Relaxed structures from a DFT study of CH2C adsorbed on Mo/N-terminated β-Mo2N(001)

They can include metastable forms and reference structures, such as a clean host or a free molecule. Learned potentials proposed many of the starting structures, and made any amorphous part.

A slab (C2H2Mo72N36), relaxed in rev-vdW-DF2 with the first 72 atoms held:
112
Lattice="12.0037 0 0 -3.0009 9.0027 0 0 0 25" pbc="T T F"
Mo 1.511 1.5 6
Mo 7.512 1.5 6
Mo -1.49 4.501 6
Mo 4.511 4.501 6
Mo 1.51 7.502 6
Mo 7.512 7.502 6
N 0.01 0 6.094
N 6.012 0 6.094
N 3.011 3.001 6.094
N 9.013 3.001 6.094
N 0.01 6.002 6.094
N 6.012 6.002 6.094
Mo 4.511 1.5 6.188
Mo 10.513 1.5 6.188
Mo 1.511 4.501 6.188
Mo 7.512 4.501 6.188
Mo -1.49 7.502 6.188
Mo 4.511 7.502 6.188
Mo 3.011 0 7.997
Mo 9.013 0 7.997
Mo 0.01 3.001 7.997
Mo 6.012 3.001 7.997
Mo 3.011 6.002 7.997
Mo 9.013 6.002 7.997
N 1.511 1.5 8.091
N 7.512 1.5 8.091
N -1.49 4.501 8.091
N 4.511 4.501 8.091
N 1.51 7.502 8.091
N 7.512 7.502 8.091
Mo 0.01 0 8.185
Mo 6.012 0 8.185
Mo 3.011 3.001 8.185
Mo 9.013 3.001 8.185
Mo 0.01 6.002 8.185
Mo 6.012 6.002 8.185
Mo 4.511 1.5 9.993
Mo 10.513 1.5 9.993
Mo 1.511 4.501 9.993
Mo 7.512 4.501 9.993
Mo -1.49 7.502 9.993
Mo 4.511 7.502 9.993
N 3.011 0 10.088
N 9.013 0 10.088
N 0.01 3.001 10.088
N 6.012 3.001 10.088
N 3.011 6.002 10.088
N 9.013 6.002 10.088
Mo 1.511 1.5 10.182
Mo 7.512 1.5 10.182
Mo -1.49 4.501 10.182
Mo 4.511 4.501 10.182
Mo 1.51 7.502 10.182
Mo 7.512 7.502 10.182
Mo 0.01 0 11.99
Mo 6.012 0 11.99
Mo 3.011 3.001 11.99
Mo 9.013 3.001 11.99
Mo 0.01 6.002 11.99
Mo 6.012 6.002 11.99
N 4.511 1.5 12.084
N 10.513 1.5 12.084
N 1.511 4.501 12.084
N 7.512 4.501 12.084
N -1.49 7.502 12.084
N 4.511 7.502 12.084
Mo 3.011 0 12.178
Mo 9.013 0 12.178
Mo 0.01 3.001 12.178
Mo 6.012 3.001 12.178
Mo 3.011 6.002 12.178
Mo 9.013 6.002 12.178
N 0.012 0.004 14.06
N 2.997 3.009 14.069
N 9.014 2.992 14.057
N -0.007 6.021 14.056
N 6.029 5.977 14.051
N 3.024 8.986 14.067
Mo 1.522 1.498 14.172
Mo 4.505 1.492 14.18
Mo 7.521 1.482 14.154
Mo -1.504 4.51 14.159
Mo 1.502 4.528 14.245
Mo 4.503 4.495 14.155
Mo 1.501 7.526 14.164
Mo 4.523 7.475 14.244
Mo 7.528 7.492 14.154
Mo 10.512 1.496 14.272
Mo 7.57 4.545 14.251
Mo -1.532 7.473 14.258
Mo 0.019 3.022 15.989
Mo 3.019 5.984 15.992
Mo 6.014 6.025 16.046
Mo 9.017 6.007 15.993
Mo 5.996 8.994 15.993
Mo 3.103 0.1 16.091
Mo 5.882 0.08 16.07
Mo 3.106 2.88 16.073
Mo 5.957 2.931 16.075
Mo 9.034 3.008 16.054
Mo 0.015 5.99 16.05
Mo 9.002 8.998 16.059
N 1.455 1.511 16.316
N 7.567 1.482 16.301
N -1.498 4.515 16.341
N 4.513 4.545 16.306
N 1.506 7.455 16.315
N 7.521 7.494 16.339
C 4.576 1.56 17.087
C 5.265 2.243 18.151
H 6.047 1.728 18.727
H 4.757 3.027 18.73

A slab (C2H2Mo72N36), relaxed in rev-vdW-DF2 with the first 72 atoms held:
112
Lattice="12.0037 0 0 -3.0009 9.0027 0 0 0 25" pbc="T T F"
Mo 1.511 1.5 6
Mo 7.512 1.5 6
Mo -1.49 4.501 6
Mo 4.511 4.501 6
Mo 1.51 7.502 6
Mo 7.512 7.502 6
N 0.01 0 6.094
N 6.012 0 6.094
N 3.011 3.001 6.094
N 9.013 3.001 6.094
N 0.01 6.002 6.094
N 6.012 6.002 6.094
Mo 4.511 1.5 6.188
Mo 10.513 1.5 6.188
Mo 1.511 4.501 6.188
Mo 7.512 4.501 6.188
Mo -1.49 7.502 6.188
Mo 4.511 7.502 6.188
Mo 3.011 0 7.997
Mo 9.013 0 7.997
Mo 0.01 3.001 7.997
Mo 6.012 3.001 7.997
Mo 3.011 6.002 7.997
Mo 9.013 6.002 7.997
N 1.511 1.5 8.091
N 7.512 1.5 8.091
N -1.49 4.501 8.091
N 4.511 4.501 8.091
N 1.51 7.502 8.091
N 7.512 7.502 8.091
Mo 0.01 0 8.185
Mo 6.012 0 8.185
Mo 3.011 3.001 8.185
Mo 9.013 3.001 8.185
Mo 0.01 6.002 8.185
Mo 6.012 6.002 8.185
Mo 4.511 1.5 9.993
Mo 10.513 1.5 9.993
Mo 1.511 4.501 9.993
Mo 7.512 4.501 9.993
Mo -1.49 7.502 9.993
Mo 4.511 7.502 9.993
N 3.011 0 10.088
N 9.013 0 10.088
N 0.01 3.001 10.088
N 6.012 3.001 10.088
N 3.011 6.002 10.088
N 9.013 6.002 10.088
Mo 1.511 1.5 10.182
Mo 7.512 1.5 10.182
Mo -1.49 4.501 10.182
Mo 4.511 4.501 10.182
Mo 1.51 7.502 10.182
Mo 7.512 7.502 10.182
Mo 0.01 0 11.99
Mo 6.012 0 11.99
Mo 3.011 3.001 11.99
Mo 9.013 3.001 11.99
Mo 0.01 6.002 11.99
Mo 6.012 6.002 11.99
N 4.511 1.5 12.084
N 10.513 1.5 12.084
N 1.511 4.501 12.084
N 7.512 4.501 12.084
N -1.49 7.502 12.084
N 4.511 7.502 12.084
Mo 3.011 0 12.178
Mo 9.013 0 12.178
Mo 0.01 3.001 12.178
Mo 6.012 3.001 12.178
Mo 3.011 6.002 12.178
Mo 9.013 6.002 12.178
N 3.003 3.01 14.011
N 0.013 0.005 14.059
N 9.015 2.992 14.057
N 0.004 6.013 14.057
N 6.031 5.979 14.054
N 3.03 8.982 14.085
Mo 1.534 1.512 14.171
Mo 4.495 1.516 14.195
Mo 7.511 1.484 14.172
Mo -1.497 4.51 14.158
Mo 4.511 4.465 14.17
Mo 7.567 4.538 14.242
Mo -1.537 7.46 14.244
Mo 1.519 7.511 14.174
Mo 4.515 7.486 14.25
Mo 7.529 7.49 14.159
Mo 10.513 1.496 14.271
Mo 1.521 4.508 14.265
Mo 0.009 3.011 15.989
Mo 3.014 6.008 15.992
Mo 6.015 6.008 16.048
Mo 9.017 6.001 15.992
Mo 6.008 8.983 15.988
Mo 3.101 0.076 16.056
Mo 5.883 0.119 16.103
Mo 5.947 2.903 16.058
Mo 9.031 3.005 16.055
Mo 0.014 5.984 16.05
Mo -2.995 8.99 16.057
Mo 3.104 2.923 16.159
N 1.463 1.511 16.303
N 7.572 1.487 16.309
N -1.497 4.514 16.34
N 4.519 4.539 16.311
N 1.507 7.456 16.317
N 7.524 7.487 16.34
C 4.502 1.515 17.115
C 3.826 2.19 18.193
H 3.066 1.655 18.78
H 4.359 2.949 18.783
